Relaxed surfaces of GdMoC2 (Pnma)

Miller indices refer to the conventional cell with roughly a = 5.7 Å, b = 3.4 Å, c = 10.8 Å. A slab's termination, or an adsorbate's site, needn't be the most stable one. Unless it was free, the lattice is the bulk crystal's, which may come from another functional.

A (101) slab (16 C, 8 Gd and 8 Mo atoms, net moment 0.6 μB), relaxed in RPBE:
32
Lattice="3.4667 0 0 0 12.2712 0 0 0 25.0091" pbc="T T F"
Gd 2.6 2.07 7.854
Gd 0.867 8.955 8.256
C 2.6 10.919 8.559
C 2.6 7.464 8.81
C 2.6 4.012 9.087
Mo 0.867 11.788 9.224
C 0.867 1.504 9.3
Mo 2.6 5.846 10.012
C 2.6 8.18 10.043
Mo 0.867 3.583 10.132
Mo 2.6 10.122 10.96
C 0.867 5.505 11.091
C 0.867 11.416 11.184
Gd 2.6 1.158 11.418
C 0.867 2.809 12.109
Gd 0.867 7.696 12.124
Gd 2.6 4.575 12.885
C 2.6 9.462 12.9
Gd 0.867 11.113 13.591
C 2.6 0.855 13.825
C 2.6 6.766 13.918
Mo 0.867 2.149 14.049
Mo 2.6 8.688 14.877
C 0.867 4.091 14.967
Mo 0.867 6.425 14.997
C 2.6 10.768 15.709
Mo 2.6 0.483 15.786
C 0.867 8.26 15.922
C 0.867 4.807 16.199
C 0.867 1.353 16.45
Gd 2.6 3.316 16.753
Gd 0.867 10.201 17.155

A (101) slab with OH added as an adsorbate (32 C, 16 Gd, 1 H, 16 Mo and 1 O atoms, net moment 0.8 μB), relaxed in RPBE with the first 32 atoms held:
66
Lattice="6.9334 0 0 0 12.2712 0 0 0 25.0091" pbc="T T F"
Gd 2.6 2.07 6.604
Gd 6.067 2.07 6.604
Gd 0.867 8.955 7.006
Gd 4.333 8.955 7.006
C 2.6 10.919 7.309
C 6.067 10.919 7.309
C 2.6 7.464 7.56
C 6.067 7.464 7.56
C 2.6 4.012 7.837
C 6.067 4.012 7.837
Mo 0.867 11.788 7.974
Mo 4.333 11.788 7.974
C 0.867 1.504 8.05
C 4.333 1.504 8.05
Mo 2.6 5.846 8.762
Mo 6.067 5.846 8.762
C 2.6 8.18 8.793
C 6.067 8.18 8.793
Mo 0.867 3.583 8.882
Mo 4.333 3.583 8.882
Mo 2.6 10.122 9.71
Mo 6.067 10.122 9.71
C 0.867 5.505 9.841
C 4.333 5.505 9.841
C 0.867 11.416 9.934
C 4.333 11.416 9.934
Gd 2.6 1.158 10.168
Gd 6.067 1.158 10.168
C 0.867 2.809 10.859
C 4.333 2.809 10.859
Gd 0.867 7.696 10.874
Gd 4.333 7.696 10.874
Gd 2.6 4.574 11.638
Gd 6.067 4.576 11.635
C 2.6 9.461 11.646
C 6.067 9.463 11.653
Gd 0.866 11.112 12.344
Gd 4.334 11.112 12.344
C 2.6 0.859 12.57
C 6.067 0.852 12.579
C 2.6 6.764 12.666
C 6.067 6.767 12.671
Mo 0.859 2.149 12.8
Mo 4.341 2.149 12.8
Mo 2.6 8.684 13.62
Mo 6.067 8.698 13.641
C 0.864 4.09 13.717
C 4.336 4.09 13.717
Mo 0.864 6.427 13.745
Mo 4.336 6.427 13.745
C 2.6 10.773 14.434
Mo 2.6 0.481 14.523
Mo 6.067 0.46 14.547
C 6.067 10.777 14.452
C 0.87 8.262 14.666
C 4.33 8.262 14.666
C 0.862 4.808 14.949
C 4.338 4.808 14.948
C 0.873 1.342 15.196
C 4.327 1.341 15.196
Gd 2.6 3.316 15.486
Gd 6.067 3.308 15.492
Gd 0.934 10.196 15.954
Gd 4.266 10.197 15.954
O 2.601 10.058 17.651
H 2.599 9.641 18.524
